Relaxed surfaces of HfGe (Pnma)

Miller indices refer to the conventional cell with roughly a = 7.1 Å, b = 3.9 Å, c = 5.3 Å. A slab's termination, or an adsorbate's site, needn't be the most stable one. Unless it was free, the lattice is the bulk crystal's, which may come from another functional.

A (210) slab with OH added as an adsorbate (32 Ge, 1 H, 32 Hf and 1 O atoms), relaxed in r2SCAN with the first 32 atoms held:
66
Lattice="-10.659 0 0 -5.3295 -10.476 0 0 0 23.5999" pbc="T T F"
Ge -11.505 -5.734 6.094
Ge -6.175 -5.734 6.094
Ge -7.149 -0.495 6.094
Ge -1.819 -0.495 6.094
Hf -12.612 -8.314 6.591
Hf -7.283 -8.314 6.591
Hf -11.371 -3.075 6.591
Hf -6.041 -3.075 6.591
Ge -9.87 -7.672 6.675
Ge -4.54 -7.672 6.675
Ge -8.784 -2.434 6.675
Ge -3.454 -2.434 6.675
Hf -15.278 -10.414 7.019
Hf -9.949 -10.414 7.019
Hf -8.704 -5.176 7.019
Hf -3.375 -5.176 7.019
Ge -11.41 -8.687 8.928
Ge -6.08 -8.687 8.928
Hf -11.381 -5.956 8.929
Hf -6.051 -5.956 8.929
Ge -7.244 -3.449 8.928
Ge -1.914 -3.449 8.928
Hf -7.272 -0.718 8.929
Hf -1.943 -0.718 8.929
Hf -14.025 -8.07 9.442
Hf -8.695 -8.07 9.442
Hf -9.958 -2.832 9.442
Hf -4.629 -2.832 9.442
Ge -8.874 -5.36 9.692
Ge -3.544 -5.36 9.692
Ge -9.78 -0.122 9.692
Ge -4.45 -0.122 9.692
Ge -12.467 -6.349 11.407
Ge -7.11 -6.339 11.413
Ge -6.213 -1.101 11.401
Ge -0.874 -1.098 11.406
Hf -6.035 -8.869 11.639
Hf -7.294 -3.63 11.647
Hf -11.386 -8.865 11.673
Hf -1.961 -3.626 11.652
Ge -8.764 -8.24 12.173
Hf -9.954 -5.745 12.168
Hf -4.61 -5.732 12.161
Ge -9.909 -3.017 12.16
Ge -4.576 -3.002 12.162
Hf -8.724 -0.494 12.168
Hf -3.381 -0.494 12.166
Ge -14.121 -8.257 12.27
Hf -12.623 -6.502 14.085
Hf -7.315 -6.487 14.08
Hf -6.043 -1.271 14.066
Hf -0.704 -1.293 14.07
Ge -7.223 -9.264 14.328
Ge -12.556 -9.253 14.419
Ge -11.453 -4.024 14.432
Ge -6.113 -4.008 14.41
Hf -9.967 -8.621 14.511
Hf -8.703 -3.408 14.487
Hf -3.373 -3.367 14.498
Hf -4.648 -8.647 14.925
Ge -9.834 -5.966 15.01
Ge -4.493 -5.894 14.977
Ge -8.803 -0.787 14.966
Ge -3.51 -0.713 15.002
O -4.773 -8.693 16.833
H -4.818 -9.238 17.615

A (210) slab with OH added as an adsorbate (32 Ge, 1 H, 32 Hf and 1 O atoms), relaxed in r2SCAN with the first 32 atoms held:
66
Lattice="-10.659 0 0 -5.3295 -10.476 0 0 0 23.5999" pbc="T T F"
Ge -11.505 -5.734 6.094
Ge -6.175 -5.734 6.094
Ge -7.149 -0.495 6.094
Ge -1.819 -0.495 6.094
Hf -12.612 -8.314 6.591
Hf -7.283 -8.314 6.591
Hf -11.371 -3.075 6.591
Hf -6.041 -3.075 6.591
Ge -9.87 -7.672 6.675
Ge -4.54 -7.672 6.675
Ge -8.784 -2.434 6.675
Ge -3.454 -2.434 6.675
Hf -15.278 -10.414 7.019
Hf -9.949 -10.414 7.019
Hf -8.704 -5.176 7.019
Hf -3.375 -5.176 7.019
Ge -11.41 -8.687 8.928
Ge -6.08 -8.687 8.928
Hf -11.381 -5.956 8.929
Hf -6.051 -5.956 8.929
Ge -7.244 -3.449 8.928
Ge -1.914 -3.449 8.928
Hf -7.272 -0.718 8.929
Hf -1.943 -0.718 8.929
Hf -14.025 -8.07 9.442
Hf -8.695 -8.07 9.442
Hf -9.958 -2.832 9.442
Hf -4.629 -2.832 9.442
Ge -8.874 -5.36 9.692
Ge -3.544 -5.36 9.692
Ge -9.78 -0.122 9.692
Ge -4.45 -0.122 9.692
Ge -12.453 -6.347 11.391
Ge -6.213 -1.117 11.404
Ge -0.868 -1.097 11.39
Ge -7.135 -6.342 11.475
Hf -1.952 -3.625 11.645
Hf -11.381 -8.882 11.666
Hf -6.009 -8.844 11.655
Hf -7.278 -3.649 11.679
Ge -8.764 -8.254 12.146
Hf -3.403 -0.523 12.143
Ge -14.083 -8.251 12.24
Hf -9.938 -5.752 12.173
Hf -4.607 -5.751 12.164
Ge -9.893 -3.024 12.171
Ge -4.574 -3.023 12.154
Hf -8.721 -0.507 12.17
Ge -7.318 -9.413 14.131
Hf -12.536 -6.544 14.058
Hf -6.055 -1.288 14.077
Hf -0.707 -1.322 14.053
Hf -7.197 -6.605 14.26
Ge -12.559 -9.271 14.444
Ge -11.406 -4.048 14.407
Hf -9.962 -8.646 14.496
Ge -6.087 -4.026 14.488
Hf -8.683 -3.388 14.517
Hf -3.322 -3.329 14.47
Hf -4.723 -8.547 14.65
Ge -4.303 -5.801 14.904
Ge -9.747 -5.991 15.021
Ge -8.867 -0.706 15.009
Ge -3.556 -0.725 15.028
O -6.172 -7.648 15.971
H -6.774 -8.259 16.416

A (210) slab (32 Ge and 32 Hf atoms), relaxed in r2SCAN with the first 32 atoms held:
64
Lattice="-10.659 0 0 -5.3295 -10.476 0 0 0 23.5999" pbc="T T F"
Ge -11.505 -5.734 6.094
Ge -6.175 -5.734 6.094
Ge -7.149 -0.495 6.094
Ge -1.819 -0.495 6.094
Hf -12.612 -8.314 6.591
Hf -7.283 -8.314 6.591
Hf -11.371 -3.075 6.591
Hf -6.041 -3.075 6.591
Ge -9.87 -7.672 6.675
Ge -4.54 -7.672 6.675
Ge -8.784 -2.434 6.675
Ge -3.454 -2.434 6.675
Hf -15.278 -10.414 7.019
Hf -9.949 -10.414 7.019
Hf -8.704 -5.176 7.019
Hf -3.375 -5.176 7.019
Ge -11.41 -8.687 8.928
Ge -6.08 -8.687 8.928
Hf -11.381 -5.956 8.929
Hf -6.051 -5.956 8.929
Ge -7.244 -3.449 8.928
Ge -1.914 -3.449 8.928
Hf -7.272 -0.718 8.929
Hf -1.943 -0.718 8.929
Hf -14.025 -8.07 9.442
Hf -8.695 -8.07 9.442
Hf -9.958 -2.832 9.442
Hf -4.629 -2.832 9.442
Ge -8.874 -5.36 9.692
Ge -3.544 -5.36 9.692
Ge -9.78 -0.122 9.692
Ge -4.45 -0.122 9.692
Ge -12.443 -6.338 11.408
Ge -7.116 -6.339 11.408
Ge -6.208 -1.101 11.407
Ge -0.879 -1.102 11.407
Hf -11.36 -8.867 11.658
Hf -6.03 -8.868 11.66
Hf -7.294 -3.629 11.66
Hf -1.965 -3.629 11.659
Ge -14.073 -8.249 12.172
Ge -8.745 -8.249 12.173
Hf -9.938 -5.742 12.171
Hf -4.609 -5.742 12.17
Ge -9.909 -3.011 12.173
Ge -4.581 -3.011 12.173
Hf -8.716 -0.503 12.17
Hf -3.385 -0.505 12.171
Hf -12.614 -6.521 14.081
Hf -7.285 -6.524 14.081
Hf -6.041 -1.284 14.08
Hf -0.713 -1.285 14.081
Ge -12.536 -9.263 14.429
Ge -7.205 -9.265 14.43
Ge -11.449 -4.026 14.429
Ge -6.121 -4.026 14.433
Hf -9.949 -8.623 14.509
Hf -4.62 -8.623 14.51
Hf -8.707 -3.383 14.511
Hf -3.377 -3.385 14.509
Ge -9.814 -5.966 15.005
Ge -4.485 -5.965 15.002
Ge -8.842 -0.725 15.003
Ge -3.512 -0.729 15.004
